Relaxed structures from a DFT study of Ir(MeCp)(chd) adsorbed on Ir(211)

They can include metastable forms and reference structures, such as a clean host or a free molecule. Learned potentials proposed many of the starting structures, and made any amorphous part.

A slab (C12H15Ir121), relaxed in rev-vdW-DF2 with the first 60 atoms held:
148
Lattice="13.643 0 0 -2.7286 13.3674 0 0 0 27.5" pbc="T T F"
Ir 6.822 0 6
Ir -0.273 1.337 6
Ir 6.276 2.674 6
Ir -0.819 4.01 6
Ir 5.73 5.347 6
Ir -1.364 6.684 6
Ir 5.184 8.02 6
Ir -1.91 9.357 6
Ir 4.639 10.694 6
Ir -2.456 12.031 6
Ir 2.183 0.446 6.788
Ir 8.732 1.782 6.788
Ir 1.637 3.119 6.788
Ir 8.186 4.456 6.788
Ir 1.091 5.792 6.788
Ir 7.64 7.129 6.788
Ir 0.546 8.466 6.788
Ir 7.094 9.803 6.788
Ir 0 11.139 6.788
Ir 6.549 12.476 6.788
Ir 11.187 0.891 7.575
Ir 4.093 2.228 7.575
Ir 10.642 3.565 7.575
Ir 3.547 4.901 7.575
Ir 10.096 6.238 7.575
Ir 3.002 7.575 7.575
Ir 9.55 8.912 7.575
Ir 2.456 10.248 7.575
Ir 9.004 11.585 7.575
Ir 1.91 12.922 7.575
Ir 0 0 8.363
Ir 6.549 1.337 8.363
Ir -0.546 2.674 8.363
Ir 6.003 4.01 8.363
Ir -1.091 5.347 8.363
Ir 5.457 6.684 8.363
Ir -1.637 8.02 8.363
Ir 4.912 9.357 8.363
Ir -2.183 10.694 8.363
Ir 4.366 12.031 8.363
Ir 9.004 0.446 9.151
Ir 1.91 1.782 9.151
Ir 8.459 3.119 9.151
Ir 1.364 4.456 9.151
Ir 7.913 5.792 9.151
Ir 0.819 7.129 9.151
Ir 7.367 8.466 9.151
Ir 0.273 9.803 9.151
Ir 6.822 11.139 9.151
Ir -0.273 12.476 9.151
Ir 4.366 0.891 9.938
Ir 10.914 2.228 9.938
Ir 3.82 3.565 9.938
Ir 10.369 4.901 9.938
Ir 3.274 6.238 9.938
Ir 9.823 7.575 9.938
Ir 2.729 8.912 9.938
Ir 9.277 10.248 9.938
Ir 2.183 11.585 9.938
Ir 8.732 12.922 9.938
Ir 13.359 1.333 10.718
Ir 6.248 2.671 10.717
Ir 12.797 4.004 10.728
Ir 5.702 5.343 10.715
Ir 12.251 6.678 10.723
Ir 5.159 8.012 10.716
Ir 11.707 9.355 10.723
Ir 4.613 10.69 10.723
Ir 11.16 12.026 10.727
Ir 4.064 13.36 10.721
Ir 7.604 7.123 11.449
Ir 2.159 0.44 11.456
Ir 8.701 1.773 11.455
Ir 1.611 3.107 11.456
Ir 8.151 4.446 11.457
Ir 1.052 5.784 11.455
Ir 0.507 8.461 11.46
Ir 7.061 9.801 11.453
Ir -0.032 11.134 11.457
Ir 6.517 12.47 11.459
Ir 11.212 0.896 12.285
Ir 4.103 2.208 12.299
Ir 10.649 3.541 12.296
Ir 3.547 4.895 12.261
Ir 10.1 6.226 12.259
Ir 3 7.579 12.258
Ir 9.553 8.925 12.259
Ir 2.467 10.251 12.269
Ir 9.008 11.613 12.298
Ir 1.911 12.923 12.269
Ir 0.008 0.014 13.14
Ir 6.545 1.355 13.122
Ir -0.544 2.669 13.127
Ir 5.984 4.019 13.131
Ir 12.545 5.341 13.148
Ir 5.444 6.684 13.141
Ir 11.997 8.023 13.143
Ir 4.896 9.351 13.139
Ir 11.456 10.703 13.15
Ir 4.356 12.022 13.162
Ir 8.976 0.437 13.731
Ir 1.905 1.786 13.791
Ir 8.407 3.151 13.778
Ir 1.337 4.455 13.781
Ir 7.877 5.797 13.775
Ir 0.787 7.117 13.778
Ir 7.336 8.448 13.776
Ir 0.257 9.803 13.789
Ir 6.794 11.083 13.768
Ir -0.305 12.47 13.785
Ir 3.712 3.583 14.512
Ir 10.253 4.925 14.501
Ir 3.168 6.22 14.502
Ir 9.715 7.557 14.496
Ir 2.626 8.864 14.502
Ir 9.176 10.188 14.501
Ir 4.301 0.877 14.58
Ir 10.767 2.218 14.576
Ir 2.049 11.558 14.566
Ir 8.577 12.883 14.575
Ir 7.233 0.301 15.567
H 4.499 11.041 16.424
C 5.137 0.251 16.543
H 4.082 0.717 16.549
C 9.856 1.9 16.545
C 2.559 12.124 16.535
C 7.531 12.908 16.496
C 11.532 0.209 16.622
C 9.131 0.554 16.633
C 11.281 1.664 16.621
H 8.219 3.309 16.733
H 7.373 11.887 16.847
C 4.044 11.969 16.798
H 12 2.378 17.031
H 9.708 13.14 17.05
H 9.823 4.002 17.087
C 9.2 3.096 17.183
H 1.858 11.535 17.163
C 6.162 0.993 17.288
H 6.01 2.079 17.324
H 8.792 0.482 17.68
H 9.048 2.902 18.262
C 4.342 12.259 18.268
H 5.413 12.12 18.48
C 6.608 0.329 18.583
H 3.811 11.516 18.89
H 7.406 0.92 19.059
H 5.766 0.336 19.298

A slab (C12H15Ir121), relaxed in rev-vdW-DF2 with the first 60 atoms held:
148
Lattice="13.643 0 0 -2.7286 13.3674 0 0 0 27.5" pbc="T T F"
Ir 6.822 0 6
Ir -0.273 1.337 6
Ir 6.276 2.674 6
Ir -0.819 4.01 6
Ir 5.73 5.347 6
Ir -1.364 6.684 6
Ir 5.184 8.02 6
Ir -1.91 9.357 6
Ir 4.639 10.694 6
Ir -2.456 12.031 6
Ir 2.183 0.446 6.788
Ir 8.732 1.782 6.788
Ir 1.637 3.119 6.788
Ir 8.186 4.456 6.788
Ir 1.091 5.792 6.788
Ir 7.64 7.129 6.788
Ir 0.546 8.466 6.788
Ir 7.094 9.803 6.788
Ir 0 11.139 6.788
Ir 6.549 12.476 6.788
Ir 11.187 0.891 7.575
Ir 4.093 2.228 7.575
Ir 10.642 3.565 7.575
Ir 3.547 4.901 7.575
Ir 10.096 6.238 7.575
Ir 3.002 7.575 7.575
Ir 9.55 8.912 7.575
Ir 2.456 10.248 7.575
Ir 9.004 11.585 7.575
Ir 1.91 12.922 7.575
Ir 0 0 8.363
Ir 6.549 1.337 8.363
Ir -0.546 2.674 8.363
Ir 6.003 4.01 8.363
Ir -1.091 5.347 8.363
Ir 5.457 6.684 8.363
Ir -1.637 8.02 8.363
Ir 4.912 9.357 8.363
Ir -2.183 10.694 8.363
Ir 4.366 12.031 8.363
Ir 9.004 0.446 9.151
Ir 1.91 1.782 9.151
Ir 8.459 3.119 9.151
Ir 1.364 4.456 9.151
Ir 7.913 5.792 9.151
Ir 0.819 7.129 9.151
Ir 7.367 8.466 9.151
Ir 0.273 9.803 9.151
Ir 6.822 11.139 9.151
Ir -0.273 12.476 9.151
Ir 4.366 0.891 9.938
Ir 10.914 2.228 9.938
Ir 3.82 3.565 9.938
Ir 10.369 4.901 9.938
Ir 3.274 6.238 9.938
Ir 9.823 7.575 9.938
Ir 2.729 8.912 9.938
Ir 9.277 10.248 9.938
Ir 2.183 11.585 9.938
Ir 8.732 12.922 9.938
Ir 13.348 1.333 10.717
Ir 6.247 2.675 10.728
Ir 12.798 4.008 10.724
Ir 5.71 5.339 10.732
Ir 12.265 6.681 10.717
Ir 5.158 8.015 10.722
Ir 11.72 9.348 10.714
Ir 4.611 10.699 10.706
Ir 11.164 12.023 10.718
Ir 4.069 13.363 10.706
Ir 8.692 1.779 11.446
Ir 6.514 12.471 11.447
Ir 2.147 0.436 11.453
Ir 1.604 3.115 11.459
Ir 8.138 4.457 11.479
Ir 1.062 5.784 11.461
Ir 7.595 7.111 11.488
Ir 0.514 8.453 11.461
Ir 7.051 9.784 11.466
Ir -0.035 11.125 11.457
Ir 9.003 11.583 12.248
Ir 11.196 0.892 12.252
Ir 4.101 2.222 12.263
Ir 10.639 3.57 12.256
Ir 3.56 4.918 12.277
Ir 10.074 6.239 12.256
Ir 3 7.562 12.262
Ir 9.542 8.903 12.259
Ir 2.46 10.238 12.259
Ir 1.919 12.92 12.253
Ir 6.548 1.325 13.118
Ir 13.089 2.668 13.132
Ir 11.993 8.011 13.142
Ir 4.906 9.388 13.121
Ir 11.438 10.687 13.133
Ir 4.359 12.034 13.131
Ir 10.899 13.357 13.139
Ir 12.541 5.357 13.152
Ir 5.448 6.712 13.159
Ir 6.002 3.985 13.309
Ir 8.992 0.44 13.78
Ir 1.863 1.754 13.779
Ir 8.488 3.083 13.768
Ir 1.314 4.458 13.783
Ir 0.808 7.111 13.795
Ir 7.351 8.46 13.838
Ir 0.245 9.795 13.778
Ir 6.817 11.164 13.769
Ir -0.314 12.453 13.773
Ir 7.868 5.797 13.91
Ir 4.245 0.829 14.489
Ir 10.843 2.199 14.502
Ir 3.644 3.506 14.49
Ir 10.304 4.873 14.502
Ir 9.751 7.572 14.511
Ir 2.622 8.893 14.499
Ir 9.188 10.244 14.498
Ir 2.057 11.569 14.492
Ir 8.645 12.906 14.501
Ir 3.276 6.211 14.618
C 6.26 4.037 15.488
Ir 5.126 8.141 15.512
H 6.864 3.155 15.759
C 6.914 5.371 15.799
H 5.741 10.928 15.998
C 4.872 4.013 16.061
C 4.486 5.436 16.28
C 5.752 6.252 16.315
H 8.783 4.547 16.617
C 5.532 10.02 16.576
H 3.334 10.235 16.555
H 7.557 9.3 16.658
H 4.682 3.296 16.876
C 7.982 5.257 16.895
C 4.19 9.619 16.861
C 6.541 9.116 17.02
H 3.788 5.606 17.114
H 8.453 6.232 17.092
H 5.996 6.5 17.351
C 4.079 8.349 17.514
H 3.078 7.91 17.555
H 7.525 4.89 17.836
C 6.427 8.504 18.395
H 7.136 7.669 18.5
C 4.983 8.058 18.689
H 4.934 6.991 18.954
H 6.761 9.268 19.12
H 4.572 8.596 19.563

A slab (C12H15Ir121), relaxed in rev-vdW-DF2 with the first 60 atoms held:
148
Lattice="13.643 0 0 -2.7286 13.3674 0 0 0 27.5" pbc="T T F"
Ir 6.822 0 6
Ir -0.273 1.337 6
Ir 6.276 2.674 6
Ir -0.819 4.01 6
Ir 5.73 5.347 6
Ir -1.364 6.684 6
Ir 5.184 8.02 6
Ir -1.91 9.357 6
Ir 4.639 10.694 6
Ir -2.456 12.031 6
Ir 2.183 0.446 6.788
Ir 8.732 1.782 6.788
Ir 1.637 3.119 6.788
Ir 8.186 4.456 6.788
Ir 1.091 5.792 6.788
Ir 7.64 7.129 6.788
Ir 0.546 8.466 6.788
Ir 7.094 9.803 6.788
Ir 0 11.139 6.788
Ir 6.549 12.476 6.788
Ir 11.187 0.891 7.575
Ir 4.093 2.228 7.575
Ir 10.642 3.565 7.575
Ir 3.547 4.901 7.575
Ir 10.096 6.238 7.575
Ir 3.002 7.575 7.575
Ir 9.55 8.912 7.575
Ir 2.456 10.248 7.575
Ir 9.004 11.585 7.575
Ir 1.91 12.922 7.575
Ir 0 0 8.363
Ir 6.549 1.337 8.363
Ir -0.546 2.674 8.363
Ir 6.003 4.01 8.363
Ir -1.091 5.347 8.363
Ir 5.457 6.684 8.363
Ir -1.637 8.02 8.363
Ir 4.912 9.357 8.363
Ir -2.183 10.694 8.363
Ir 4.366 12.031 8.363
Ir 9.004 0.446 9.151
Ir 1.91 1.782 9.151
Ir 8.459 3.119 9.151
Ir 1.364 4.456 9.151
Ir 7.913 5.792 9.151
Ir 0.819 7.129 9.151
Ir 7.367 8.466 9.151
Ir 0.273 9.803 9.151
Ir 6.822 11.139 9.151
Ir -0.273 12.476 9.151
Ir 4.366 0.891 9.938
Ir 10.914 2.228 9.938
Ir 3.82 3.565 9.938
Ir 10.369 4.901 9.938
Ir 3.274 6.238 9.938
Ir 9.823 7.575 9.938
Ir 2.729 8.912 9.938
Ir 9.277 10.248 9.938
Ir 2.183 11.585 9.938
Ir 8.732 12.922 9.938
Ir 13.348 1.338 10.727
Ir 6.249 2.664 10.722
Ir 12.813 4.007 10.716
Ir 5.701 5.339 10.723
Ir 12.253 6.679 10.72
Ir 5.154 8.012 10.715
Ir 11.707 9.354 10.719
Ir 4.614 10.684 10.709
Ir 11.161 12.033 10.726
Ir 4.071 13.356 10.708
Ir 7.06 9.801 11.449
Ir 2.157 0.448 11.465
Ir 8.709 1.767 11.462
Ir 1.613 3.115 11.464
Ir 8.156 4.437 11.465
Ir 1.061 5.783 11.458
Ir 7.604 7.125 11.451
Ir 0.509 8.461 11.456
Ir -0.035 11.143 11.461
Ir 6.517 12.469 11.458
Ir 11.19 0.902 12.294
Ir 4.081 2.233 12.279
Ir 10.653 3.548 12.278
Ir 3.552 4.867 12.308
Ir 10.105 6.231 12.265
Ir 3.005 7.565 12.266
Ir 9.554 8.929 12.257
Ir 2.453 10.256 12.259
Ir 9.003 11.621 12.28
Ir 1.908 12.94 12.28
Ir 13.634 0.01 13.144
Ir 6.532 1.293 13.098
Ir 12.546 5.341 13.134
Ir 5.452 6.677 13.131
Ir 11.999 8.028 13.141
Ir 4.9 9.348 13.134
Ir 11.445 10.7 13.141
Ir 4.347 12.015 13.105
Ir -0.547 2.677 13.151
Ir 6.011 4.028 13.152
Ir 8.957 0.422 13.793
Ir 1.888 1.777 13.772
Ir 8.422 3.152 13.769
Ir 1.332 4.468 13.783
Ir 7.889 5.839 13.783
Ir 0.79 7.13 13.782
Ir 7.339 8.469 13.778
Ir 0.243 9.803 13.781
Ir 6.79 11.102 13.76
Ir -0.279 12.482 13.786
Ir 10.263 4.939 14.492
Ir 3.161 6.246 14.509
Ir 9.724 7.584 14.497
Ir 2.617 8.895 14.498
Ir 9.173 10.227 14.503
Ir 2.09 11.543 14.506
Ir 4.328 0.888 14.619
Ir 10.755 2.27 14.611
Ir 8.57 12.887 14.6
Ir 3.789 3.566 14.661
Ir 6.417 2.609 15.336
C 8.606 0.314 15.882
H 5.144 12.894 16.093
C 10.042 0.028 16.303
C 8.232 1.712 16.352
C 9.598 2.384 16.502
H 2.648 0.585 16.622
C 3.55 1.212 16.595
C 10.611 1.354 16.615
C 3.192 2.662 16.598
H 9.229 4.52 16.702
H 2.147 2.947 16.752
C 4.228 3.614 16.835
H 7.489 12.557 16.994
H 11.523 1.477 17.204
C 5.561 3.068 17.205
C 9.715 3.683 17.249
H 3.968 4.629 17.154
H 5.234 0.005 17.254
H 7.786 1.666 17.366
H 10.763 3.952 17.441
H 6.251 3.857 17.561
C 4.563 0.774 17.671
C 5.389 1.944 18.227
H 9.192 3.612 18.222
H 4.012 0.284 18.494
H 6.357 1.584 18.606
H 4.862 2.374 19.1

A slab (C12H15Ir121), relaxed in rev-vdW-DF2 with the first 60 atoms held:
148
Lattice="13.643 0 0 -2.7286 13.3674 0 0 0 27.5" pbc="T T F"
Ir 6.822 0 6
Ir -0.273 1.337 6
Ir 6.276 2.674 6
Ir -0.819 4.01 6
Ir 5.73 5.347 6
Ir -1.364 6.684 6
Ir 5.184 8.02 6
Ir -1.91 9.357 6
Ir 4.639 10.694 6
Ir -2.456 12.031 6
Ir 2.183 0.446 6.788
Ir 8.732 1.782 6.788
Ir 1.637 3.119 6.788
Ir 8.186 4.456 6.788
Ir 1.091 5.792 6.788
Ir 7.64 7.129 6.788
Ir 0.546 8.466 6.788
Ir 7.094 9.803 6.788
Ir 0 11.139 6.788
Ir 6.549 12.476 6.788
Ir 11.187 0.891 7.575
Ir 4.093 2.228 7.575
Ir 10.642 3.565 7.575
Ir 3.547 4.901 7.575
Ir 10.096 6.238 7.575
Ir 3.002 7.575 7.575
Ir 9.55 8.912 7.575
Ir 2.456 10.248 7.575
Ir 9.004 11.585 7.575
Ir 1.91 12.922 7.575
Ir 0 0 8.363
Ir 6.549 1.337 8.363
Ir -0.546 2.674 8.363
Ir 6.003 4.01 8.363
Ir -1.091 5.347 8.363
Ir 5.457 6.684 8.363
Ir -1.637 8.02 8.363
Ir 4.912 9.357 8.363
Ir -2.183 10.694 8.363
Ir 4.366 12.031 8.363
Ir 9.004 0.446 9.151
Ir 1.91 1.782 9.151
Ir 8.459 3.119 9.151
Ir 1.364 4.456 9.151
Ir 7.913 5.792 9.151
Ir 0.819 7.129 9.151
Ir 7.367 8.466 9.151
Ir 0.273 9.803 9.151
Ir 6.822 11.139 9.151
Ir -0.273 12.476 9.151
Ir 4.366 0.891 9.938
Ir 10.914 2.228 9.938
Ir 3.82 3.565 9.938
Ir 10.369 4.901 9.938
Ir 3.274 6.238 9.938
Ir 9.823 7.575 9.938
Ir 2.729 8.912 9.938
Ir 9.277 10.248 9.938
Ir 2.183 11.585 9.938
Ir 8.732 12.922 9.938
Ir 13.342 1.331 10.717
Ir 6.253 2.668 10.716
Ir 12.797 4.004 10.716
Ir 5.708 5.344 10.718
Ir 12.255 6.67 10.705
Ir 5.163 8.018 10.716
Ir 11.703 9.356 10.739
Ir 4.628 10.69 10.709
Ir 11.159 12.033 10.709
Ir 4.07 13.362 10.715
Ir 8.698 1.778 11.449
Ir 2.142 0.438 11.454
Ir 1.599 3.109 11.454
Ir 8.156 4.461 11.459
Ir 1.053 5.782 11.453
Ir 7.608 7.14 11.485
Ir 0.504 8.464 11.462
Ir 7.073 9.785 11.481
Ir -0.048 11.132 11.466
Ir 6.523 12.461 11.461
Ir 11.196 0.884 12.262
Ir 4.099 2.231 12.258
Ir 10.646 3.574 12.262
Ir 3.549 4.897 12.257
Ir 10.096 6.269 12.287
Ir 2.999 7.572 12.255
Ir 9.532 8.914 12.281
Ir 2.442 10.247 12.261
Ir 9.023 11.559 12.288
Ir 1.912 12.923 12.257
Ir 6.542 1.334 13.139
Ir 13.094 2.671 13.14
Ir 5.986 3.995 13.134
Ir 12.545 5.35 13.132
Ir 5.436 6.669 13.115
Ir 12.007 7.999 13.133
Ir 4.883 9.364 13.088
Ir 4.349 12.035 13.129
Ir 10.915 13.354 13.134
Ir 11.438 10.702 13.213
Ir 8.977 0.447 13.776
Ir 1.89 1.782 13.782
Ir 8.432 3.116 13.78
Ir 1.344 4.447 13.783
Ir 7.893 5.744 13.758
Ir 0.816 7.108 13.781
Ir 0.248 9.795 13.796
Ir 6.783 11.176 13.752
Ir -0.281 12.496 13.789
Ir 7.296 8.432 13.906
Ir 4.269 0.876 14.506
Ir 10.807 2.209 14.497
Ir 3.719 3.545 14.504
Ir 10.276 4.855 14.507
Ir 3.18 6.216 14.504
Ir 2.638 8.885 14.498
Ir 2.1 11.572 14.499
Ir 8.632 12.943 14.502
Ir 9.815 7.571 14.612
Ir 9.199 10.255 14.692
Ir -1.863 9.332 15.466
C 6.61 8.925 15.927
C 7.312 7.679 16.008
H 5.523 9.029 15.976
H 6.815 6.713 16.123
C 8.72 7.914 16.424
C 7.521 10.002 16.381
H 0.696 10.236 16.485
H 0.179 7.718 16.624
H 6.16 11.691 16.558
C 8.786 9.396 16.653
H -1.274 11.783 16.809
C -0.545 8.47 16.948
C -0.267 9.874 16.851
C -1.379 10.737 17.117
C 6.998 11.219 17.092
H 9.126 7.251 17.199
H 7.783 11.975 17.238
H 11.457 7.135 17.324
C 11.776 8.178 17.398
H 9.451 9.837 17.381
H 6.63 10.906 18.087
H 10.498 11.026 18.318
C 11.456 10.484 18.371
C 11.26 8.97 18.589
H 10.212 8.719 18.804
H -1.648 10.934 19.224
H 11.829 8.634 19.475
